Relaxed structures from a DFT study of one He atom on free-standing pristine graphene

They can include metastable forms, forms that only their symmetry keeps from distorting, and reference structures, such as a clean host or a free molecule. Many lattices were held, and may come from another functional. Learned potentials proposed many of the starting structures, and made any amorphous part.

A sheet (72 C and 1 He atoms), relaxed in r2SCAN+rVV10:
73
Lattice="14.7365 0 0 -7.3683 12.7622 0 0 0 14" pbc="T T F"
C 8.597 0.709 4.445
C 11.053 0.709 4.445
C 7.368 1.418 4.448
C 9.824 1.418 4.443
C 12.28 1.418 4.446
C 0 2.836 4.449
C 7.368 2.836 4.448
C 9.824 2.836 4.441
C 12.281 2.836 4.443
C -1.228 3.545 4.444
C 8.596 3.545 4.444
C 11.052 3.545 4.44
C -1.228 4.963 4.442
C 1.228 4.963 4.449
C 8.596 4.963 4.444
C 11.053 4.963 4.44
C -2.456 5.672 4.44
C 0 5.672 4.444
C 7.368 5.672 4.448
C 9.824 5.672 4.441
C -2.456 7.09 4.44
C 0 7.09 4.442
C 2.456 7.09 4.448
C 7.368 7.09 4.45
C 9.824 7.09 4.444
C -3.684 7.799 4.443
C -1.228 7.799 4.441
C 1.228 7.799 4.445
C 8.596 7.799 4.448
C -3.684 9.217 4.447
C -1.228 9.217 4.444
C 1.228 9.217 4.445
C 3.684 9.217 4.449
C -2.456 9.926 4.447
C 0 9.926 4.444
C 2.456 9.926 4.447
C 0 11.344 4.446
C 2.456 11.344 4.446
C -1.228 12.053 4.45
C 1.228 12.053 4.445
C 3.684 12.053 4.447
C 1.228 0.709 4.453
C 3.684 0.709 4.456
C 6.14 0.709 4.451
C 13.509 0.709 4.45
C 0 1.418 4.452
C 2.456 1.418 4.456
C 4.912 1.418 4.455
C 2.456 2.836 4.455
C 4.912 2.836 4.455
C 1.228 3.545 4.452
C 3.684 3.545 4.456
C 6.14 3.545 4.452
C 3.684 4.963 4.454
C 6.14 4.963 4.451
C 2.456 5.672 4.451
C 4.912 5.672 4.453
C 4.912 7.09 4.452
C 3.684 7.799 4.45
C 6.14 7.799 4.452
C 6.14 9.217 4.453
C 8.596 9.217 4.452
C -4.912 9.926 4.451
C 4.912 9.926 4.452
C 7.368 9.926 4.454
C -4.912 11.344 4.454
C -2.456 11.344 4.451
C 4.912 11.344 4.451
C 7.369 11.344 4.455
C -6.14 12.053 4.453
C -3.684 12.053 4.454
C 6.14 12.053 4.452
He 1.364 0 9.56

A sheet (72 C and 1 He atoms), relaxed in r2SCAN+rVV10:
73
Lattice="14.7365 0 0 -7.3683 12.7622 0 0 0 14" pbc="T T F"
C 1.228 0.709 5.509
C 3.684 0.709 5.51
C 6.14 0.709 5.51
C 8.596 0.709 5.509
C 11.053 0.709 5.509
C 13.509 0.709 5.509
C 0 1.418 5.509
C 2.456 1.418 5.509
C 4.912 1.418 5.51
C 7.368 1.418 5.509
C 9.824 1.418 5.509
C 12.28 1.418 5.509
C 0 2.836 5.509
C 2.456 2.836 5.509
C 4.912 2.836 5.509
C 7.368 2.836 5.509
C 9.825 2.836 5.509
C 12.281 2.836 5.509
C -1.228 3.545 5.509
C 1.228 3.545 5.509
C 3.684 3.545 5.509
C 6.14 3.545 5.509
C 8.596 3.545 5.509
C 11.052 3.545 5.509
C -1.228 4.963 5.509
C 1.228 4.963 5.509
C 3.684 4.963 5.509
C 6.14 4.963 5.509
C 8.596 4.963 5.509
C 11.053 4.963 5.509
C -2.456 5.672 5.51
C 0 5.672 5.51
C 2.456 5.672 5.509
C 4.912 5.672 5.509
C 7.368 5.672 5.509
C 9.824 5.672 5.509
C -2.456 7.09 5.51
C 0 7.09 5.51
C 2.456 7.09 5.51
C 4.912 7.09 5.509
C 7.368 7.09 5.51
C 9.824 7.09 5.51
C -3.684 7.799 5.51
C -1.228 7.799 5.51
C 1.228 7.799 5.51
C 3.684 7.799 5.51
C 6.14 7.799 5.509
C 8.596 7.799 5.51
C -3.684 9.217 5.51
C -1.228 9.217 5.51
C 1.228 9.217 5.51
C 3.684 9.217 5.509
C 6.14 9.217 5.509
C 8.596 9.217 5.51
C -4.912 9.926 5.51
C -2.456 9.926 5.51
C 0 9.926 5.51
C 2.456 9.926 5.51
C 4.912 9.926 5.509
C 7.368 9.926 5.509
C -4.912 11.344 5.51
C -2.456 11.344 5.51
C 0 11.344 5.51
C 2.456 11.344 5.509
C 4.912 11.344 5.509
C 7.368 11.344 5.509
C -6.14 12.053 5.509
C -3.684 12.053 5.51
C -1.228 12.053 5.51
C 1.228 12.053 5.51
C 3.684 12.053 5.509
C 6.14 12.053 5.509
He 14.723 0.008 8.491

A sheet (72 C and 1 He atoms), relaxed in r2SCAN+rVV10:
73
Lattice="14.7365 0 0 -7.3683 12.7622 0 0 0 14" pbc="T T F"
He 14.68 0.018 5.501
C 1.228 0.709 8.499
C 3.684 0.709 8.498
C 6.14 0.709 8.497
C 8.596 0.709 8.496
C 11.053 0.709 8.497
C 13.509 0.709 8.499
C 0 1.418 8.499
C 2.456 1.418 8.498
C 4.912 1.418 8.497
C 7.368 1.418 8.496
C 9.824 1.418 8.497
C 12.28 1.418 8.498
C 0 2.836 8.498
C 2.456 2.836 8.498
C 4.912 2.836 8.497
C 7.368 2.836 8.496
C 9.824 2.836 8.496
C 12.281 2.836 8.497
C -1.228 3.545 8.497
C 1.228 3.545 8.498
C 3.684 3.545 8.497
C 6.14 3.545 8.496
C 8.596 3.545 8.496
C 11.052 3.545 8.497
C -1.228 4.963 8.497
C 1.228 4.963 8.497
C 3.684 4.963 8.497
C 6.14 4.963 8.496
C 8.596 4.963 8.496
C 11.053 4.963 8.496
C -2.456 5.672 8.496
C 0 5.672 8.496
C 2.456 5.672 8.496
C 4.912 5.672 8.496
C 7.368 5.672 8.496
C 9.824 5.672 8.496
C -2.456 7.09 8.496
C 0 7.09 8.496
C 2.456 7.09 8.496
C 4.912 7.09 8.496
C 7.368 7.09 8.497
C 9.824 7.09 8.497
C -3.684 7.799 8.497
C -1.228 7.799 8.496
C 1.228 7.799 8.496
C 3.684 7.799 8.496
C 6.14 7.799 8.497
C 8.596 7.799 8.497
C -3.684 9.217 8.497
C -1.228 9.217 8.497
C 1.228 9.217 8.496
C 3.684 9.217 8.497
C 6.14 9.217 8.497
C 8.596 9.217 8.498
C -4.912 9.926 8.498
C -2.456 9.926 8.497
C 0 9.926 8.496
C 2.456 9.926 8.496
C 4.912 9.926 8.497
C 7.368 9.926 8.498
C -4.912 11.344 8.498
C -2.456 11.344 8.497
C 0 11.344 8.496
C 2.456 11.344 8.496
C 4.912 11.344 8.498
C 7.368 11.345 8.499
C -6.14 12.053 8.499
C -3.684 12.053 8.498
C -1.228 12.053 8.497
C 1.228 12.053 8.496
C 3.684 12.053 8.497
C 6.14 12.053 8.499
